Relaxed structures from a DFT study of the reaction Cl* + H* → HCl(g) (recombinative desorption) at the two atoms of one dimer (Si-Cl and Si-H) on otherwise clean Si(001)-2×1, with one Ga atom just under the site

They can include metastable forms and reference structures, such as a clean host or a free molecule. Learned potentials proposed many of the starting structures, and made any amorphous part.

A slab (ClGaH33Si111, net moment 1 μB), relaxed in r2SCAN+rVV10 with the first 64 atoms held:
146
Lattice="15.3748 0 0 0 15.3748 0 0 0 25" pbc="T T F"
H 1.922 0.789 6
H 5.766 0.789 6
H 9.609 0.789 6
H 13.453 0.789 6
H 1.922 3.055 6
H 5.766 3.055 6
H 9.609 3.055 6
H 13.453 3.055 6
H 1.922 4.633 6
H 5.766 4.633 6
H 9.609 4.633 6
H 13.453 4.633 6
H 1.922 6.899 6
H 5.766 6.899 6
H 9.609 6.899 6
H 13.453 6.899 6
H 1.922 8.476 6
H 5.766 8.476 6
H 9.609 8.476 6
H 13.453 8.476 6
H 1.922 10.742 6
H 5.766 10.742 6
H 9.609 10.742 6
H 13.453 10.742 6
H 1.922 12.32 6
H 5.766 12.32 6
H 9.609 12.32 6
H 13.453 12.32 6
H 1.922 14.586 6
H 5.766 14.586 6
H 9.609 14.586 6
H 13.453 14.586 6
Si 1.922 1.922 6.968
Si 5.766 1.922 6.968
Si 9.609 1.922 6.968
Si 13.453 1.922 6.968
Si 1.922 5.766 6.968
Si 5.766 5.766 6.968
Si 9.609 5.766 6.968
Si 13.453 5.766 6.968
Si 1.922 9.609 6.968
Si 5.766 9.609 6.968
Si 9.609 9.609 6.968
Si 13.453 9.609 6.968
Si 1.922 13.453 6.968
Si 5.766 13.453 6.968
Si 9.609 13.453 6.968
Si 13.453 13.453 6.968
Si 0 1.922 8.327
Si 3.844 1.922 8.327
Si 7.687 1.922 8.327
Si 11.531 1.922 8.327
Si 0 5.766 8.327
Si 3.844 5.766 8.327
Si 7.687 5.766 8.327
Si 11.531 5.766 8.327
Si 0 9.609 8.327
Si 3.844 9.609 8.327
Si 7.687 9.609 8.327
Si 11.531 9.609 8.327
Si 0 13.453 8.327
Si 3.844 13.453 8.327
Si 7.687 13.453 8.327
Si 11.531 13.453 8.327
Si 7.675 -0.001 9.683
Si 11.603 0 9.677
Si 15.366 -0.001 9.681
Si 3.864 3.842 9.679
Si 7.642 3.849 9.698
Si 11.559 3.844 9.681
Si 15.316 3.842 9.676
Si 3.889 7.697 9.673
Si 7.649 7.682 9.692
Si 11.549 7.675 9.709
Si 15.346 7.691 9.68
Si 3.872 11.532 9.689
Si 7.633 11.529 9.69
Si 11.549 11.533 9.685
Si 15.323 11.535 9.675
Si 3.905 15.373 9.673
Si 1.958 -0.001 10.939
Si 1.894 3.842 10.933
Si 1.937 7.692 10.935
Si 1.899 11.532 10.938
Si 9.65 15.349 10.935
Si 9.611 3.841 10.961
Si 9.583 7.624 11.002
Si 9.589 11.5 10.957
Si 13.492 0.001 11.133
Si 13.438 3.848 11.134
Si 5.736 3.868 11.134
Si 5.757 7.709 11.13
Si 13.466 7.698 11.13
Si 13.439 11.549 11.122
Si 5.789 15.373 11.124
Si 5.749 11.531 11.155
Si 9.68 1.902 12.249
Si 1.932 1.922 12.262
Si 1.889 5.765 12.253
Si 1.926 9.611 12.267
Si 9.579 9.578 12.28
Si 9.623 13.435 12.277
Si 1.931 13.453 12.265
Si 9.603 5.681 12.387
Si 5.74 1.927 12.51
Si 13.483 1.92 12.534
Si 5.685 5.796 12.52
Si 13.48 5.78 12.531
Si 13.479 9.635 12.519
Si 13.467 13.459 12.545
Si 5.787 9.616 12.575
Si 5.769 13.467 12.55
Si 7.784 1.952 13.72
Si 11.451 9.607 13.746
Si 3.739 1.824 13.804
Si 11.469 1.832 13.784
Si 0.121 2.034 13.797
Si 0.103 5.662 13.798
Si 11.484 5.822 13.791
Si 3.689 5.896 13.775
Si 3.742 9.51 13.802
Si 0.111 9.73 13.799
Si 7.827 9.741 13.836
Si 0.117 13.351 13.801
Si 7.8 13.393 13.808
Si 3.743 13.567 13.806
Si 11.448 13.577 13.809
Ga 7.592 5.962 13.927
Si 1.002 0.006 14.535
Si 8.772 0.008 14.51
Si 2.848 3.858 14.526
Si 0.984 7.697 14.529
Si 2.856 11.537 14.538
Si 10.503 11.588 14.539
Si 8.586 3.96 14.575
Si 10.893 3.828 14.856
Si 10.849 7.738 15.027
Si 8.451 7.847 15.075
Si 3.225 0.008 15.264
Si 10.978 0.026 15.257
Si 0.626 3.848 15.258
Si 3.202 7.696 15.257
Si 0.631 11.54 15.265
Si 8.295 11.588 15.258
H 11.433 7.761 16.398
Cl 7.831 7.947 17.061

A slab (ClGaH33Si111, net moment 1 μB), relaxed in r2SCAN+rVV10 with the first 64 atoms held:
146
Lattice="15.3748 0 0 0 15.3748 0 0 0 25" pbc="T T F"
H 1.922 0.789 6
H 5.766 0.789 6
H 9.609 0.789 6
H 13.453 0.789 6
H 1.922 3.055 6
H 5.766 3.055 6
H 9.609 3.055 6
H 13.453 3.055 6
H 1.922 4.633 6
H 5.766 4.633 6
H 9.609 4.633 6
H 13.453 4.633 6
H 1.922 6.899 6
H 5.766 6.899 6
H 9.609 6.899 6
H 13.453 6.899 6
H 1.922 8.476 6
H 5.766 8.476 6
H 9.609 8.476 6
H 13.453 8.476 6
H 1.922 10.742 6
H 5.766 10.742 6
H 9.609 10.742 6
H 13.453 10.742 6
H 1.922 12.32 6
H 5.766 12.32 6
H 9.609 12.32 6
H 13.453 12.32 6
H 1.922 14.586 6
H 5.766 14.586 6
H 9.609 14.586 6
H 13.453 14.586 6
Si 1.922 1.922 6.968
Si 5.766 1.922 6.968
Si 9.609 1.922 6.968
Si 13.453 1.922 6.968
Si 1.922 5.766 6.968
Si 5.766 5.766 6.968
Si 9.609 5.766 6.968
Si 13.453 5.766 6.968
Si 1.922 9.609 6.968
Si 5.766 9.609 6.968
Si 9.609 9.609 6.968
Si 13.453 9.609 6.968
Si 1.922 13.453 6.968
Si 5.766 13.453 6.968
Si 9.609 13.453 6.968
Si 13.453 13.453 6.968
Si 0 1.922 8.327
Si 3.844 1.922 8.327
Si 7.687 1.922 8.327
Si 11.531 1.922 8.327
Si 0 5.766 8.327
Si 3.844 5.766 8.327
Si 7.687 5.766 8.327
Si 11.531 5.766 8.327
Si 0 9.609 8.327
Si 3.844 9.609 8.327
Si 7.687 9.609 8.327
Si 11.531 9.609 8.327
Si 0 13.453 8.327
Si 3.844 13.453 8.327
Si 7.687 13.453 8.327
Si 11.531 13.453 8.327
Si 3.867 0 9.683
Si 7.628 0 9.682
Si 3.904 3.843 9.675
Si 7.669 3.847 9.693
Si 11.588 3.846 9.683
Si 15.357 3.844 9.681
Si 3.85 7.695 9.676
Si 7.626 7.679 9.697
Si 11.527 7.674 9.704
Si 15.307 7.691 9.674
Si 3.909 11.535 9.68
Si 7.675 11.532 9.688
Si 11.592 11.532 9.686
Si 15.362 11.533 9.684
Si 11.555 15.37 9.681
Si 15.325 15.372 9.673
Si 1.9 0.004 10.938
Si 1.949 3.848 10.935
Si 1.883 7.699 10.934
Si 1.958 11.535 10.94
Si 9.588 15.337 10.937
Si 9.642 3.84 10.956
Si 9.562 7.612 11.001
Si 9.639 11.499 10.955
Si 5.741 0.011 11.141
Si 5.778 3.862 11.134
Si 13.48 3.855 11.135
Si 5.717 7.699 11.127
Si 13.429 7.702 11.131
Si 5.794 11.547 11.139
Si 13.486 11.535 11.137
Si 13.442 15.364 11.12
Si 9.61 1.896 12.235
Si 1.932 1.927 12.263
Si 1.888 5.774 12.253
Si 1.929 9.616 12.27
Si 9.654 9.57 12.265
Si 9.617 13.427 12.292
Si 1.931 13.459 12.265
Si 9.601 5.671 12.393
Si 5.766 1.939 12.539
Si 13.503 1.911 12.508
Si 5.691 5.789 12.523
Si 13.477 5.783 12.536
Si 5.761 9.626 12.537
Si 13.461 9.622 12.545
Si 13.469 13.458 12.546
Si 5.773 13.47 12.556
Si 11.479 1.933 13.728
Si 0.124 1.813 13.799
Si 7.813 1.872 13.758
Si 3.744 2.042 13.801
Si 3.69 5.67 13.769
Si 11.481 5.813 13.8
Si 0.102 5.888 13.802
Si 0.11 9.509 13.799
Si 3.744 9.728 13.81
Si 7.815 9.676 13.75
Si 11.437 9.688 13.788
Si 11.453 13.341 13.819
Si 3.743 13.358 13.805
Si 0.119 13.565 13.801
Si 7.789 13.638 13.838
Ga 7.596 5.98 13.938
Si 2.857 0.013 14.535
Si 0.985 3.854 14.527
Si 2.842 7.701 14.533
Si 0.999 11.534 14.536
Si 8.752 11.654 14.524
Si 10.525 15.345 14.537
Si 8.513 3.94 14.571
Si 10.824 3.847 14.891
Si 10.903 7.758 15.014
Si 8.506 7.858 15.071
Si 3.207 3.863 15.247
Si 0.634 0.003 15.266
Si 8.308 0.085 15.268
Si 0.621 7.7 15.264
Si 3.222 11.543 15.265
Si 10.962 11.519 15.255
H 11.443 7.746 16.404
Cl 7.834 8.037 17.035

A slab (ClGaH33Si111, net moment 1 μB), relaxed in r2SCAN+rVV10 with the first 64 atoms held:
146
Lattice="15.3748 0 0 0 15.3748 0 0 0 25" pbc="T T F"
H 1.922 0.789 6
H 5.766 0.789 6
H 9.609 0.789 6
H 13.453 0.789 6
H 1.922 3.055 6
H 5.766 3.055 6
H 9.609 3.055 6
H 13.453 3.055 6
H 1.922 4.633 6
H 5.766 4.633 6
H 9.609 4.633 6
H 13.453 4.633 6
H 1.922 6.899 6
H 5.766 6.899 6
H 9.609 6.899 6
H 13.453 6.899 6
H 1.922 8.476 6
H 5.766 8.476 6
H 9.609 8.476 6
H 13.453 8.476 6
H 1.922 10.742 6
H 5.766 10.742 6
H 9.609 10.742 6
H 13.453 10.742 6
H 1.922 12.32 6
H 5.766 12.32 6
H 9.609 12.32 6
H 13.453 12.32 6
H 1.922 14.586 6
H 5.766 14.586 6
H 9.609 14.586 6
H 13.453 14.586 6
Si 1.922 1.922 6.968
Si 5.766 1.922 6.968
Si 9.609 1.922 6.968
Si 13.453 1.922 6.968
Si 1.922 5.766 6.968
Si 5.766 5.766 6.968
Si 9.609 5.766 6.968
Si 13.453 5.766 6.968
Si 1.922 9.609 6.968
Si 5.766 9.609 6.968
Si 9.609 9.609 6.968
Si 13.453 9.609 6.968
Si 1.922 13.453 6.968
Si 5.766 13.453 6.968
Si 9.609 13.453 6.968
Si 13.453 13.453 6.968
Si 0 1.922 8.327
Si 3.844 1.922 8.327
Si 7.687 1.922 8.327
Si 11.531 1.922 8.327
Si 0 5.766 8.327
Si 3.844 5.766 8.327
Si 7.687 5.766 8.327
Si 11.531 5.766 8.327
Si 0 9.609 8.327
Si 3.844 9.609 8.327
Si 7.687 9.609 8.327
Si 11.531 9.609 8.327
Si 0 13.453 8.327
Si 3.844 13.453 8.327
Si 7.687 13.453 8.327
Si 11.531 13.453 8.327
Si 3.867 0 9.683
Si 7.628 0 9.683
Si 3.904 3.842 9.676
Si 7.669 3.847 9.694
Si 11.588 3.846 9.684
Si 15.358 3.844 9.681
Si 3.851 7.695 9.677
Si 7.626 7.68 9.697
Si 11.527 7.675 9.703
Si 15.307 7.691 9.673
Si 3.909 11.535 9.681
Si 7.674 11.532 9.689
Si 11.591 11.531 9.686
Si 15.362 11.533 9.683
Si 11.555 15.371 9.68
Si 15.325 15.372 9.672
Si 1.9 0.002 10.937
Si 1.95 3.847 10.936
Si 1.882 7.697 10.933
Si 1.956 11.536 10.939
Si 9.588 15.341 10.938
Si 9.641 3.843 10.957
Si 9.564 7.618 10.998
Si 9.638 11.5 10.956
Si 5.741 0.009 11.142
Si 5.778 3.862 11.137
Si 13.48 3.854 11.133
Si 5.718 7.698 11.129
Si 13.429 7.701 11.129
Si 5.794 11.545 11.141
Si 13.486 11.536 11.135
Si 13.443 15.364 11.119
Si 9.61 1.9 12.239
Si 1.933 1.925 12.262
Si 1.889 5.774 12.253
Si 1.924 9.615 12.267
Si 9.651 9.571 12.269
Si 9.616 13.43 12.29
Si 1.928 13.458 12.265
Si 9.601 5.679 12.386
Si 5.765 1.937 12.541
Si 13.505 1.911 12.506
Si 5.693 5.789 12.526
Si 13.479 5.782 12.533
Si 5.762 9.624 12.541
Si 13.461 9.623 12.542
Si 13.47 13.458 12.544
Si 5.772 13.468 12.558
Si 11.483 1.932 13.73
Si 0.125 1.812 13.798
Si 7.811 1.862 13.763
Si 3.743 2.041 13.804
Si 3.69 5.672 13.77
Si 11.482 5.811 13.794
Si 0.101 5.889 13.801
Si 0.107 9.51 13.798
Si 3.738 9.729 13.805
Si 7.813 9.667 13.762
Si 11.439 9.688 13.785
Si 11.453 13.341 13.814
Si 3.74 13.358 13.805
Si 0.116 13.566 13.803
Si 7.791 13.63 13.837
Ga 7.604 5.97 13.936
Si 2.855 0.013 14.537
Si 0.983 3.855 14.525
Si 2.838 7.703 14.531
Si 0.995 11.534 14.537
Si 8.753 11.647 14.528
Si 10.526 15.344 14.536
Si 8.509 3.927 14.579
Si 10.823 3.847 14.888
Si 10.911 7.755 15.009
Si 8.516 7.845 15.075
Si 3.204 3.865 15.246
Si 10.967 11.52 15.25
Si 0.631 0.004 15.269
Si 8.309 0.074 15.269
Si 0.616 7.701 15.264
Si 3.219 11.542 15.264
H 11.449 7.743 16.399
Cl 7.882 8.009 17.053

A slab (GaH32Si111, net moment 1 μB), relaxed in r2SCAN+rVV10 with the first 64 atoms held:
144
Lattice="15.3748 0 0 0 15.3748 0 0 0 25" pbc="T T F"
H 1.922 0.789 6
H 5.766 0.789 6
H 9.609 0.789 6
H 13.453 0.789 6
H 1.922 3.055 6
H 5.766 3.055 6
H 9.609 3.055 6
H 13.453 3.055 6
H 1.922 4.633 6
H 5.766 4.633 6
H 9.609 4.633 6
H 13.453 4.633 6
H 1.922 6.899 6
H 5.766 6.899 6
H 9.609 6.899 6
H 13.453 6.899 6
H 1.922 8.476 6
H 5.766 8.476 6
H 9.609 8.476 6
H 13.453 8.476 6
H 1.922 10.742 6
H 5.766 10.742 6
H 9.609 10.742 6
H 13.453 10.742 6
H 1.922 12.32 6
H 5.766 12.32 6
H 9.609 12.32 6
H 13.453 12.32 6
H 1.922 14.586 6
H 5.766 14.586 6
H 9.609 14.586 6
H 13.453 14.586 6
Si 1.922 1.922 6.968
Si 5.766 1.922 6.968
Si 9.609 1.922 6.968
Si 13.453 1.922 6.968
Si 1.922 5.766 6.968
Si 5.766 5.766 6.968
Si 9.609 5.766 6.968
Si 13.453 5.766 6.968
Si 1.922 9.609 6.968
Si 5.766 9.609 6.968
Si 9.609 9.609 6.968
Si 13.453 9.609 6.968
Si 1.922 13.453 6.968
Si 5.766 13.453 6.968
Si 9.609 13.453 6.968
Si 13.453 13.453 6.968
Si 0 1.922 8.327
Si 3.844 1.922 8.327
Si 7.687 1.922 8.327
Si 11.531 1.922 8.327
Si 0 5.766 8.327
Si 3.844 5.766 8.327
Si 7.687 5.766 8.327
Si 11.531 5.766 8.327
Si 0 9.609 8.327
Si 3.844 9.609 8.327
Si 7.687 9.609 8.327
Si 11.531 9.609 8.327
Si 0 13.453 8.327
Si 3.844 13.453 8.327
Si 7.687 13.453 8.327
Si 11.531 13.453 8.327
Si 3.868 0 9.689
Si 7.626 0.001 9.683
Si 11.552 -0.001 9.684
Si 3.893 3.835 9.673
Si 7.664 3.849 9.699
Si 15.347 3.84 9.681
Si 11.559 3.854 9.707
Si 3.86 7.689 9.679
Si 7.639 7.683 9.695
Si 11.554 7.686 9.683
Si 15.31 7.688 9.678
Si 3.905 11.532 9.674
Si 7.673 11.532 9.681
Si 11.601 11.531 9.678
Si 15.365 11.533 9.68
Si 15.319 15.373 9.678
Si 1.896 0 10.94
Si 9.582 0.021 10.938
Si 1.94 3.838 10.934
Si 1.889 7.689 10.934
Si 1.957 11.532 10.938
Si 9.645 11.556 10.934
Si 9.605 3.899 11.01
Si 9.602 7.684 10.96
Si 5.767 3.824 11.128
Si 13.472 3.834 11.137
Si 5.734 7.669 11.132
Si 13.431 7.68 11.141
Si 5.789 11.533 11.125
Si 13.493 11.534 11.131
Si 13.436 15.367 11.131
Si 5.746 -0.001 11.151
Si 9.676 9.628 12.244
Si 1.931 1.921 12.268
Si 9.611 1.932 12.281
Si 1.886 5.765 12.252
Si 1.931 9.609 12.262
Si 1.931 13.452 12.266
Si 9.62 13.473 12.268
Si 9.629 5.84 12.399
Si 13.471 1.905 12.539
Si 5.674 5.738 12.513
Si 13.47 5.75 12.546
Si 5.743 9.605 12.515
Si 13.481 9.616 12.532
Si 5.771 13.44 12.549
Si 13.47 13.451 12.542
Si 5.786 1.917 12.569
Si 7.786 9.591 13.73
Si 0.115 1.805 13.801
Si 7.818 1.756 13.841
Si 3.746 2.024 13.806
Si 11.454 1.99 13.794
Si 3.684 5.64 13.774
Si 11.488 5.66 13.834
Si 0.101 5.866 13.799
Si 0.119 9.5 13.796
Si 3.739 9.711 13.804
Si 11.466 9.703 13.776
Si 3.745 13.339 13.805
Si 11.446 13.35 13.794
Si 7.801 13.531 13.805
Si 0.118 13.555 13.803
Ga 7.557 5.639 13.955
Si 0.99 3.836 14.534
Si 8.657 7.593 14.539
Si 2.846 7.678 14.525
Si 1.003 11.526 14.535
Si 8.773 11.542 14.504
Si 2.861 15.369 14.537
Si 10.541 15.355 14.538
Si 8.762 3.734 14.594
Si 10.946 7.695 14.865
Si 10.991 3.8 15.239
Si 10.977 11.522 15.242
Si 3.211 3.84 15.261
Si 0.626 7.683 15.255
Si 3.226 11.526 15.266
Si 8.32 15.317 15.286
Si 0.638 15.368 15.264
